Relaxed surfaces of CVMn3 (P4/mmm)

Miller indices refer to the conventional cell with roughly a = 2.9 Å, c = 6.7 Å. A slab's termination, or an adsorbate's site, needn't be the most stable one. Unless it was free, the lattice is the bulk crystal's, which may come from another functional.

A (001) slab (4 C, 12 Mn and 4 V atoms), relaxed in r2SCAN with the first 8 atoms held:
20
Lattice="4.0616 0 0 0 4.0616 0 0 0 27.5306" pbc="T T F"
C 0 0 12.766
V 2.031 0 12.766
V 0 2.031 12.766
C 2.031 2.031 12.766
Mn 0 0 14.765
Mn 2.031 2.031 14.765
Mn 2.031 0 16.508
Mn 0 2.031 16.508
Mn 0 0 7.192
Mn 2.031 2.031 7.192
Mn 2.031 0 9.008
Mn 0 2.031 9.008
Mn 0 0 10.769
Mn 2.031 2.031 10.769
Mn 0 0 18.226
Mn 2.031 2.031 18.226
V 2.031 0 20.114
V 0 2.031 20.114
C 0 0 20.279
C 2.031 2.031 20.279
